Relaxed structures: Pm-3m LaMg(100) on Pnma NiSi(011)

8 cells of LaMg(100) on 4 of NiSi(011), with [001] along [11-1]; the film is strained by +4.4% and +1.1% in the plane and −4.5% along its normal. The learned potential PET-MAD placed the film on the substrate, for up to three pairs of terminations. DFT then relaxed up to 6 Å on each side of the interface, with the rest of the substrate held and the rest of the film rigid, and the same atoms of each slab alone.

The interface (24 La, 24 Mg, 80 Ni and 80 Si atoms), relaxed in r2SCAN+rVV10:
208
Lattice="5.109 6.486 0 -10.218 12.9721 0 0 0 38.4" pbc="T T F"
Si 0.875 1.439 7.074
Si -3.428 4.678 7.065
Si 1.681 4.678 7.065
Si -4.234 7.925 7.074
Si 0.875 7.925 7.074
Si -8.537 11.164 7.065
Si -3.428 11.164 7.065
Si -4.234 14.411 7.074
Ni -0.001 3.39 7.796
Ni -2.555 6.631 7.797
Ni 2.554 6.631 7.797
Ni -5.11 9.876 7.796
Ni -0.001 9.876 7.796
Ni -7.664 13.117 7.797
Ni -2.555 13.117 7.797
Ni -5.11 16.362 7.796
Ni 0.07 5.998 8.036
Ni -2.623 9.242 8.043
Ni 2.486 9.242 8.043
Ni -5.039 12.484 8.036
Ni 0.07 12.484 8.036
Ni -7.732 15.728 8.043
Ni -2.623 15.728 8.043
Ni -5.039 18.97 8.036
Si -0.932 1.446 8.719
Si -1.622 4.692 8.716
Si 3.487 4.692 8.716
Si -6.041 7.932 8.719
Si -0.932 7.932 8.719
Si -6.731 11.178 8.716
Si -1.622 11.178 8.716
Si -6.041 14.418 8.719
Si 0.937 2.918 9.781
Si -3.492 6.159 9.78
Si 1.617 6.159 9.78
Si -4.172 9.404 9.781
Si 0.937 9.404 9.781
Si -8.6 12.645 9.78
Si -3.492 12.645 9.78
Si -4.172 15.89 9.781
Ni -0.052 4.851 10.514
Ni -2.502 8.094 10.514
Ni 2.607 8.094 10.514
Ni -5.161 11.337 10.514
Ni -0.052 11.337 10.514
Ni -7.611 14.58 10.514
Ni -2.502 14.58 10.514
Ni -5.161 17.823 10.514
Ni 0.027 1.036 10.841
Ni -2.58 4.28 10.845
Ni 2.529 4.28 10.845
Ni -5.082 7.522 10.841
Ni 0.027 7.522 10.841
Ni -7.689 10.766 10.845
Ni -2.58 10.766 10.845
Ni -5.082 14.008 10.841
Si -0.921 2.966 11.626
Si -1.632 6.21 11.624
Si 3.477 6.21 11.624
Si -6.03 9.451 11.626
Si -0.921 9.451 11.626
Si -6.741 12.696 11.624
Si -1.632 12.696 11.624
Si -6.03 15.938 11.626
Si 0.914 4.574 12.567
Si -3.469 7.817 12.567
Si 1.64 7.817 12.567
Si -4.195 11.06 12.567
Si 0.914 11.06 12.567
Si -8.578 14.303 12.567
Si -3.469 14.303 12.567
Si -4.195 17.546 12.567
Ni -2.513 3.276 13.343
Ni -0.041 6.519 13.343
Ni 5.068 6.519 13.343
Ni -7.622 9.762 13.343
Ni -2.513 9.762 13.343
Ni -5.15 13.005 13.343
Ni -0.041 13.005 13.343
Ni -7.622 16.248 13.343
Ni 0.041 2.69 13.693
Ni -2.595 5.933 13.693
Ni 2.513 5.933 13.693
Ni -5.068 9.176 13.693
Ni 0.041 9.176 13.693
Ni -7.705 12.419 13.693
Ni -2.595 12.419 13.693
Ni -5.068 15.662 13.693
Si -0.914 4.635 14.47
Si -1.64 7.878 14.47
Si 3.469 7.878 14.47
Si -6.023 11.121 14.47
Si -0.914 11.121 14.47
Si -6.749 14.364 14.47
Si -1.64 14.364 14.47
Si -6.023 17.607 14.47
Si 1.647 3.013 15.435
Si -4.208 6.232 15.421
Si 0.922 6.238 15.419
Si -3.479 9.492 15.415
Si 1.651 9.49 15.417
Si -9.29 12.731 15.415
Si -4.19 12.742 15.413
Si -3.478 15.98 15.435
Ni -0.035 1.714 16.182
Ni -2.534 4.927 16.227
Ni -5.138 8.181 16.233
Ni -0.038 8.195 16.185
Ni -7.636 11.42 16.239
Ni -2.517 11.43 16.204
Ni -5.14 14.686 16.227
Ni 2.56 4.923 16.283
Ni -2.634 7.584 16.503
Ni 2.483 7.618 16.514
Ni -5.057 10.844 16.537
Ni 0.049 10.819 16.513
Ni -7.719 14.095 16.517
Ni -2.599 14.069 16.52
Ni 0.035 4.345 16.561
Ni -5.076 17.329 16.589
Si -0.945 6.303 17.194
Si 4.177 6.33 17.168
Si -6.01 12.799 17.229
Si -6.738 9.503 17.292
Si -1.657 9.517 17.251
Si -0.902 12.758 17.281
Si -1.602 3.032 17.375
Si -6.716 15.983 17.407
Si 0.888 1.374 18.339
Si 0.902 7.802 18.278
Si -3.424 11.006 18.315
Si 1.582 4.435 18.411
Si -3.48 4.541 18.351
Si -4.178 7.772 18.357
Si -8.569 10.925 18.35
Si -4.183 14.31 18.379
Ni 2.569 6.429 18.829
Ni -7.63 12.956 18.845
Ni -0.1 9.744 18.936
Ni -2.475 6.476 18.973
Ni -5.155 9.72 18.977
Ni -2.461 12.981 18.963
Ni -5.085 18.757 19.073
Ni -0.135 3.222 19.242
Ni -0.057 5.827 19.184
Ni -5.052 12.3 19.192
Ni -5.178 16.181 19.222
Ni -2.539 9.111 19.324
Ni -0.025 12.333 19.341
Ni 2.488 9.082 19.365
Ni -7.681 15.559 19.415
Ni -2.491 15.585 19.36
Si 3.466 4.7 20.112
Si 4.111 7.596 20.056
Si -0.724 7.869 20.087
Si -6.823 11.178 20.059
Si -1.753 4.637 20.242
Si -5.859 7.829 20.202
Si -1.878 11.14 20.234
Si -6.061 14.111 20.165
La -8.766 12.973 21.616
La 1.142 5.698 21.689
La 0.553 10.321 21.667
La -3.311 13.609 21.661
La -2.941 7.184 21.763
La -4.918 10.167 21.865
La -1.533 2.585 22.447
La -6.023 16.037 22.369
Mg -2.212 10.858 23.781
Mg -5.538 7.332 23.86
Mg -6.003 12.984 23.912
Mg -2.927 16.557 23.885
Mg 3.832 5.959 24.017
Mg 0.334 8.115 24.096
Mg 1.306 2.681 24.151
Mg -1.719 5.253 24.207
La -2.442 8.037 25.819
La 0.359 11.178 25.85
La -3.051 13.573 25.81
La -1.691 2.222 25.919
La 1.022 5.443 25.91
La -5.352 10.295 25.854
La -8.688 12.778 25.854
La -5.981 15.995 25.856
Mg 1.244 2.644 27.799
Mg -1.949 5.077 27.799
Mg 3.799 5.887 27.799
Mg -5.142 7.509 27.799
Mg 0.606 8.319 27.799
Mg -2.587 10.752 27.799
Mg -5.78 13.184 27.799
Mg -3.226 16.427 27.799
La -1.631 2.237 29.69
La 0.924 5.48 29.69
La -2.269 7.913 29.69
La -5.463 10.345 29.69
La 0.285 11.156 29.69
La -8.656 12.777 29.69
La -2.908 13.588 29.69
La -6.101 16.02 29.69
Mg 1.247 2.639 31.569
Mg -1.946 5.072 31.569
Mg 3.802 5.882 31.569
Mg -5.139 7.504 31.569
Mg 0.608 8.315 31.569
Mg -2.585 10.747 31.569
Mg -5.778 13.179 31.569
Mg -3.223 16.422 31.569

The strained slab of Pm-3m LaMg(100) alone (24 La and 24 Mg atoms), relaxed in r2SCAN+rVV10:
48
Lattice="5.109 6.486 0 -10.218 12.9721 0 0 0 22.4" pbc="T T F"
La -1.682 2.239 6.411
La 0.873 5.482 6.411
La -2.321 7.914 6.411
La -5.514 10.347 6.411
La 0.234 11.157 6.411
La -8.707 12.779 6.411
La -2.959 13.59 6.411
La -6.152 16.022 6.411
Mg 1.192 2.645 8.213
Mg -2.001 5.077 8.213
Mg 3.746 5.888 8.213
Mg -5.194 7.509 8.213
Mg 0.553 8.32 8.213
Mg -2.64 10.752 8.213
Mg -5.833 13.184 8.213
Mg -3.279 16.427 8.213
La -1.682 2.24 10.09
La 0.873 5.483 10.09
La -2.321 7.915 10.09
La -5.514 10.347 10.09
La 0.234 11.158 10.09
La -8.707 12.779 10.09
La -2.959 13.59 10.09
La -6.152 16.022 10.09
Mg 1.192 2.645 12.018
Mg -2.001 5.078 12.018
Mg 3.747 5.888 12.018
Mg -5.194 7.51 12.018
Mg 0.553 8.321 12.018
Mg -2.64 10.753 12.018
Mg -5.833 13.185 12.018
Mg -3.278 16.428 12.018
La -1.683 2.239 13.909
La 0.871 5.481 13.909
La -2.322 7.914 13.909
La -5.515 10.346 13.909
La 0.233 11.157 13.909
La -8.708 12.778 13.909
La -2.96 13.589 13.909
La -6.153 16.021 13.909
Mg 1.195 2.64 15.788
Mg -1.998 5.073 15.788
Mg 3.749 5.883 15.788
Mg -5.191 7.505 15.788
Mg 0.556 8.316 15.788
Mg -2.637 10.748 15.788
Mg -5.83 13.18 15.788
Mg -3.275 16.423 15.788

The interface (24 La, 24 Mg, 80 Ni and 80 Si atoms), relaxed in r2SCAN+rVV10:
208
Lattice="5.109 6.486 0 -10.218 12.9721 0 0 0 38.4" pbc="T T F"
Si 0.875 1.439 7.672
Si -3.428 4.678 7.663
Si 1.681 4.678 7.663
Si -4.234 7.925 7.672
Si 0.875 7.925 7.672
Si -8.537 11.164 7.663
Si -3.428 11.164 7.663
Si -4.234 14.411 7.672
Ni -0.001 3.39 8.394
Ni -2.555 6.631 8.395
Ni 2.554 6.631 8.395
Ni -5.11 9.876 8.394
Ni -0.001 9.876 8.394
Ni -7.664 13.117 8.395
Ni -2.555 13.117 8.395
Ni -5.11 16.362 8.394
Ni 0.07 5.998 8.634
Ni -2.623 9.242 8.641
Ni 2.486 9.242 8.641
Ni -5.039 12.484 8.634
Ni 0.07 12.484 8.634
Ni -7.732 15.728 8.641
Ni -2.623 15.728 8.641
Ni -5.039 18.97 8.634
Si -0.932 1.446 9.317
Si -1.622 4.692 9.314
Si 3.487 4.692 9.314
Si -6.041 7.932 9.317
Si -0.932 7.932 9.317
Si -6.731 11.178 9.314
Si -1.622 11.178 9.314
Si -6.041 14.418 9.317
Si 0.937 2.918 10.379
Si -3.492 6.159 10.378
Si 1.617 6.159 10.378
Si -4.172 9.404 10.379
Si 0.937 9.404 10.379
Si -8.6 12.645 10.378
Si -3.492 12.645 10.378
Si -4.172 15.89 10.379
Ni -0.052 4.851 11.113
Ni -2.502 8.094 11.113
Ni 2.607 8.094 11.113
Ni -5.161 11.337 11.113
Ni -0.052 11.337 11.113
Ni -7.611 14.58 11.113
Ni -2.502 14.58 11.113
Ni -5.161 17.823 11.113
Ni 0.027 1.036 11.439
Ni -2.58 4.28 11.443
Ni 2.529 4.28 11.443
Ni -5.082 7.522 11.439
Ni 0.027 7.522 11.439
Ni -7.689 10.766 11.443
Ni -2.58 10.766 11.443
Ni -5.082 14.008 11.439
Si -0.921 2.966 12.224
Si -1.632 6.21 12.222
Si 3.477 6.21 12.222
Si -6.03 9.451 12.224
Si -0.921 9.451 12.224
Si -6.741 12.696 12.222
Si -1.632 12.696 12.222
Si -6.03 15.938 12.224
Si 0.914 4.574 13.165
Si -3.469 7.817 13.165
Si 1.64 7.817 13.165
Si -4.195 11.06 13.165
Si 0.914 11.06 13.165
Si -8.578 14.303 13.165
Si -3.469 14.303 13.165
Si -4.195 17.546 13.165
Ni -2.513 3.276 13.941
Ni -0.041 6.519 13.941
Ni 5.068 6.519 13.941
Ni -7.622 9.762 13.941
Ni -2.513 9.762 13.941
Ni -5.15 13.005 13.941
Ni -0.041 13.005 13.941
Ni -7.622 16.248 13.941
Ni 0.041 2.69 14.292
Ni -2.595 5.933 14.292
Ni 2.513 5.933 14.292
Ni -5.068 9.176 14.292
Ni 0.041 9.176 14.292
Ni -7.705 12.419 14.292
Ni -2.595 12.419 14.292
Ni -5.068 15.662 14.292
Si -0.914 4.635 15.068
Si -1.64 7.878 15.068
Si 3.469 7.878 15.068
Si -6.023 11.121 15.068
Si -0.914 11.121 15.068
Si -6.749 14.364 15.068
Si -1.64 14.364 15.068
Si -6.023 17.607 15.068
Si 1.632 3.007 16.023
Si -4.172 6.268 16.026
Si 0.919 6.267 16.027
Si -3.446 9.505 16.033
Si 1.655 9.503 16.027
Si -4.202 12.729 16.023
Si -9.312 12.756 16.033
Si -3.478 15.975 16.015
Ni -0.04 1.707 16.845
Ni -2.501 4.954 16.834
Ni 2.584 4.959 16.8
Ni -5.126 8.217 16.828
Ni -0.016 8.196 16.831
Ni -7.641 11.439 16.8
Ni -2.503 11.45 16.81
Ni -5.15 14.667 16.798
Ni 0.056 4.363 17.138
Ni -2.562 7.605 17.131
Ni 0.069 10.843 17.127
Ni -5.073 10.851 17.119
Ni -2.595 14.082 17.106
Ni -5.059 17.346 17.127
Ni 2.501 7.633 17.159
Ni -7.722 14.102 17.161
Si -1.615 3.07 17.941
Si -0.884 6.31 17.932
Si 4.126 6.298 17.939
Si -6.79 9.546 17.88
Si -1.594 9.548 17.931
Si -6.074 12.777 17.93
Si -0.867 12.791 17.88
Si -6.721 16.049 17.872
Si -3.482 4.624 18.939
Si 1.648 4.658 18.922
Si -4.127 7.853 18.894
Si -8.595 11.115 18.911
Si -3.447 11.103 18.885
Si -4.195 14.318 18.895
Si 0.904 1.345 18.978
Si 0.922 7.899 19.003
Ni -5.173 9.749 19.485
Ni -2.445 13.046 19.497
Ni -5.158 16.254 19.643
Ni -0.005 3.292 19.678
Ni -2.445 6.535 19.664
Ni -0.077 9.851 19.739
Ni 2.599 6.536 19.828
Ni -7.635 13.002 19.76
Ni -5.051 12.375 19.916
Ni -7.669 15.654 19.858
Ni -2.621 15.672 19.931
Ni -5.142 18.964 19.937
Ni 0.03 6.037 19.997
Ni 2.544 9.19 19.958
Ni -2.575 9.283 19.959
Ni 0.043 12.515 19.965
Si -1.56 4.606 20.731
Si -6.007 14.294 20.687
Si 3.525 4.555 20.767
Si -0.935 8.008 20.843
Si -6.651 11.043 20.758
Si -0.917 1.416 20.889
Si -6.102 7.953 20.861
Si -1.675 11.297 20.854
Mg -3.577 7.645 21.606
Mg 1.116 4.577 21.741
Mg -8.958 11.419 21.681
Mg -4.283 10.451 21.753
Mg 1.102 10.96 21.81
Mg -3.394 13.426 21.78
La 1.436 7.725 22.606
La -8.517 14.584 22.607
Mg -5.382 15.805 22.647
Mg -1.157 3.083 23.044
La -1.276 6.137 23.225
La -6.063 12.668 23.345
La 3.835 5.876 23.41
La -7.334 9.4 23.495
La -1.781 9.814 23.476
La -0.414 13.25 23.712
Mg 1.241 10.547 24.97
Mg 1.112 4.642 25.136
Mg -3.241 12.958 25.271
Mg -4.801 9.924 25.353
Mg -8.719 12.2 25.396
Mg -5.993 15.605 25.469
Mg 3.622 8.336 25.622
Mg -2.474 7.461 25.769
La 1.365 2.14 27.458
La -1.828 4.572 27.458
La 3.919 5.383 27.458
La -5.021 7.005 27.458
La 0.726 7.815 27.458
La -2.467 10.248 27.458
La -5.66 12.68 27.458
La -3.106 15.923 27.458
Mg 1.05 4.976 29.274
Mg -2.143 7.408 29.274
Mg 3.605 8.219 29.274
Mg -5.336 9.841 29.274
Mg 0.411 10.651 29.274
Mg -8.529 12.273 29.274
Mg -2.782 13.084 29.274
Mg -5.975 15.516 29.274
La 1.369 2.136 31.015
La -1.825 4.568 31.015
La 3.923 5.379 31.015
La -5.018 7 31.015
La 0.73 7.811 31.015
La -2.463 10.243 31.015
La -5.656 12.676 31.015
La -3.102 15.919 31.015

The strained slab of Pm-3m LaMg(100) alone (24 La and 24 Mg atoms), relaxed in r2SCAN+rVV10:
48
Lattice="5.109 6.486 0 -10.218 12.9721 0 0 0 22.4" pbc="T T F"
Mg 1.172 5.137 6.416
Mg -1.868 7.324 6.41
Mg 3.522 8.128 6.42
Mg -5.438 9.744 6.413
Mg 0.606 10.487 6.416
Mg -8.436 12.013 6.418
Mg -2.65 13.252 6.422
Mg -5.625 15.543 6.417
La 1.495 2.097 8.295
La -2.371 10.223 8.329
La -1.684 4.517 8.416
La 4.037 5.342 8.401
La -4.851 6.935 8.36
La -5.539 12.638 8.388
La 0.83 7.787 8.473
La -2.973 15.877 8.49
Mg 1.183 4.894 10.315
Mg -2.046 7.391 10.316
Mg 3.771 8.177 10.313
Mg -5.177 9.786 10.311
Mg 0.501 10.629 10.314
Mg -8.413 12.284 10.311
Mg -2.636 13.011 10.308
Mg -5.905 15.464 10.312
La 1.49 2.098 12.231
La -1.703 4.53 12.231
La 4.045 5.341 12.231
La -4.896 6.962 12.231
La 0.852 7.773 12.231
La -2.341 10.205 12.231
La -5.534 12.638 12.231
La -2.98 15.881 12.231
Mg 1.176 4.934 14.047
Mg -2.017 7.366 14.047
Mg 3.73 8.177 14.047
Mg -5.21 9.798 14.047
Mg 0.537 10.609 14.047
Mg -8.404 12.231 14.047
Mg -2.656 13.041 14.047
Mg -5.849 15.474 14.047
La 1.494 2.094 15.789
La -1.699 4.526 15.789
La 4.049 5.337 15.789
La -4.892 6.958 15.789
La 0.856 7.769 15.789
La -2.338 10.201 15.789
La -5.531 12.633 15.789
La -2.976 15.877 15.789
